Relaxed structures: Pm-3n Nb3Au(100) on R-3c Ti2O3(01-12)

1 cell of Nb3Au(100) on 1 of Ti2O3(01-12), with [001] along [2-1-10]; the film is strained by +4.7% and −2.2% in the plane and −0.5% along its normal. The learned potential PET-MAD placed the film on the substrate, for up to three pairs of terminations. DFT then relaxed up to 6 Å on each side of the interface, with the rest of the substrate held and the rest of the film rigid, and the same atoms of each slab alone.

The interface (5 Au, 15 Nb, 24 O and 16 Ti atoms), relaxed in r2SCAN+rVV10:
60
Lattice="5.09 0 0 0 5.4497 0 0 0 40.32" pbc="T T F"
O 3.377 0.834 7.233
O 4.262 3.56 7.225
Ti 2.744 2.543 7.793
Ti 4.895 5.265 7.799
O 0.976 1.378 8.28
O 1.573 4.102 8.286
Ti 2.565 0.233 9.015
Ti 5.071 2.956 9.009
O 3.342 2.046 9.596
O 4.292 4.769 9.598
O 1.749 0.141 10.917
O 0.797 2.864 10.915
Ti 2.517 1.969 11.416
Ti 0.028 4.691 11.416
O 4.146 0.87 12.093
O 3.489 3.595 12.093
Ti 0 2.497 12.796
Ti 2.545 5.222 12.796
O 1.744 1.617 13.261
O 0.801 4.342 13.261
O 4.289 2.499 14.638
O 3.346 5.224 14.638
Ti 2.545 1.619 15.103
Ti 0 4.344 15.103
O 0.945 0.519 15.798
O 1.602 3.248 15.795
Ti 5.08 2.134 16.497
Ti 2.557 4.869 16.501
O 3.333 1.276 16.958
O 4.303 3.977 16.975
O 0.78 2.156 18.32
O 1.756 4.883 18.333
Ti 2.5 1.284 18.821
Ti 0.073 4.01 18.78
O 4.18 0.14 19.275
O 3.482 2.945 19.491
Ti 4.958 1.734 20.239
Ti 2.657 4.672 20.29
O 0.962 3.453 20.626
O 1.432 0.695 20.684
Nb 2.694 2.188 21.574
Nb 0.381 3.319 22.748
Nb 0.43 0.695 22.807
Au 3.053 4.771 22.924
Nb 2.963 2.062 24.171
Au 0.403 2.071 25.429
Nb 1.654 4.797 25.372
Nb 4.238 4.811 25.513
Nb 2.927 2.063 26.788
Nb 0.353 0.703 28.014
Nb 0.357 3.418 28.014
Au 2.902 4.786 28.017
Nb 2.907 2.062 29.317
Au 0.364 2.053 30.529
Nb 1.609 4.782 30.599
Nb 4.2 4.779 30.6
Nb 2.91 2.062 31.998
Nb 0.359 0.768 33.01
Nb 0.361 3.359 33.007
Au 2.908 4.783 33.112

The slab of R-3c Ti2O3(01-12) alone (24 O and 16 Ti atoms), relaxed in r2SCAN+rVV10:
40
Lattice="5.09 0 0 0 5.4497 0 0 0 26.88" pbc="T T F"
O 3.377 0.834 6.723
O 4.262 3.56 6.715
Ti 2.744 2.543 7.283
Ti 4.895 5.265 7.289
O 0.976 1.378 7.77
O 1.573 4.102 7.776
Ti 2.565 0.233 8.506
Ti 5.071 2.956 8.499
O 3.342 2.046 9.087
O 4.292 4.769 9.088
O 1.749 0.141 10.407
O 0.797 2.864 10.405
Ti 2.517 1.969 10.906
Ti 0.028 4.691 10.907
O 4.146 0.87 11.584
O 3.489 3.595 11.584
Ti 0 2.497 12.286
Ti 2.545 5.222 12.286
O 1.744 1.617 12.752
O 0.801 4.342 12.752
O 4.289 2.499 14.128
O 3.346 5.224 14.128
Ti 2.545 1.619 14.593
Ti 0 4.344 14.593
O 0.944 0.519 15.287
O 1.601 3.244 15.287
Ti 5.072 2.142 15.97
Ti 2.563 4.867 15.97
O 3.352 1.25 16.465
O 4.283 3.975 16.465
O 0.822 2.158 17.799
O 1.723 4.883 17.799
Ti 2.558 1.231 18.352
Ti 5.078 3.956 18.352
O 4.141 0.122 19.105
O 3.495 2.847 19.106
Ti 0.16 1.738 19.6
Ti 2.385 4.462 19.6
O 1.7 0.748 20.136
O 0.846 3.473 20.137

The strained slab of Pm-3n Nb3Au(100) alone (5 Au and 15 Nb atoms), relaxed in r2SCAN+rVV10:
20
Lattice="5.09 0 0 0 5.4497 0 0 0 25.6" pbc="T T F"
Nb 2.873 2.16 7.1
Au 2.88 4.888 8.046
Nb 0.336 0.857 8.316
Nb 0.335 3.479 8.314
Nb 2.882 2.163 9.495
Nb 4.185 4.892 10.748
Nb 1.574 4.892 10.757
Au 0.337 2.169 10.874
Nb 2.883 2.173 12.186
Nb 0.337 0.815 13.38
Nb 0.341 3.53 13.38
Au 2.885 4.899 13.383
Nb 2.89 2.175 14.683
Au 0.347 2.165 15.895
Nb 1.593 4.894 15.965
Nb 4.183 4.892 15.966
Nb 2.893 2.175 17.364
Nb 0.342 0.881 18.376
Nb 0.344 3.472 18.373
Au 2.891 4.896 18.478

The interface (5 Au, 15 Nb, 24 O and 16 Ti atoms), relaxed in r2SCAN+rVV10:
60
Lattice="5.09 0 0 0 5.4497 0 0 0 40.32" pbc="T T F"
O 3.377 0.834 6.706
O 4.262 3.56 6.698
Ti 2.744 2.543 7.266
Ti 4.895 5.265 7.271
O 0.976 1.378 7.753
O 1.573 4.102 7.759
Ti 2.565 0.233 8.488
Ti 5.071 2.956 8.481
O 3.342 2.046 9.069
O 4.292 4.769 9.071
O 1.749 0.141 10.39
O 0.797 2.864 10.388
Ti 2.517 1.969 10.889
Ti 0.028 4.691 10.889
O 4.146 0.87 11.566
O 3.489 3.595 11.566
Ti 0 2.497 12.269
Ti 2.545 5.222 12.269
O 1.744 1.617 12.734
O 0.801 4.342 12.734
O 4.289 2.499 14.11
O 3.346 5.224 14.11
Ti 2.545 1.619 14.576
Ti 0 4.344 14.576
O 0.946 0.522 15.257
O 1.599 3.241 15.27
Ti 5.085 2.133 15.978
Ti 2.544 4.849 15.976
O 3.345 1.249 16.443
O 4.295 3.982 16.449
O 1.732 4.883 17.743
O 0.792 2.168 17.798
Ti 2.516 1.35 18.274
Ti 0.066 4.035 18.267
O 4.089 0.134 18.945
O 3.535 2.881 19.012
Ti 5.06 1.679 19.836
O 1.693 0.805 19.913
O 0.889 3.569 20.041
Ti 2.666 4.521 20.02
Au 4.295 0.494 22.139
Nb 0.671 3.348 22.069
Nb 3.235 3.169 22.425
Nb 1.739 0.436 23.391
Nb 4.351 1.902 24.696
Au 1.772 3.217 24.783
Nb 4.365 4.638 24.793
Nb 1.815 0.515 25.963
Au 4.351 0.617 27.31
Nb 0.523 3.342 27.314
Nb 3.096 3.34 27.312
Nb 1.805 0.619 28.626
Nb 4.353 1.978 29.937
Au 1.81 3.34 29.862
Nb 4.353 4.707 29.932
Nb 1.817 0.612 31.181
Nb 0.569 3.338 32.41
Nb 3.06 3.342 32.404
Au 4.361 0.617 32.6
Nb 1.813 0.612 33.616

The strained slab of Pm-3n Nb3Au(100) alone (5 Au and 15 Nb atoms), relaxed in r2SCAN+rVV10:
20
Lattice="5.09 0 0 0 5.4497 0 0 0 25.6" pbc="T T F"
Au 4.348 0.573 7.063
Nb 0.505 3.303 7.204
Nb 3.099 3.304 7.205
Nb 1.803 0.618 8.314
Nb 4.346 1.993 9.592
Nb 4.345 4.662 9.6
Au 1.8 3.337 9.698
Nb 1.8 0.609 10.858
Au 4.344 0.605 12.189
Nb 0.516 3.33 12.193
Nb 3.089 3.327 12.191
Nb 1.798 0.607 13.505
Au 1.803 3.328 14.74
Nb 4.347 1.966 14.816
Nb 4.347 4.695 14.811
Nb 1.81 0.6 16.059
Nb 0.562 3.326 17.288
Nb 3.053 3.33 17.283
Au 4.354 0.605 17.479
Nb 1.806 0.6 18.495
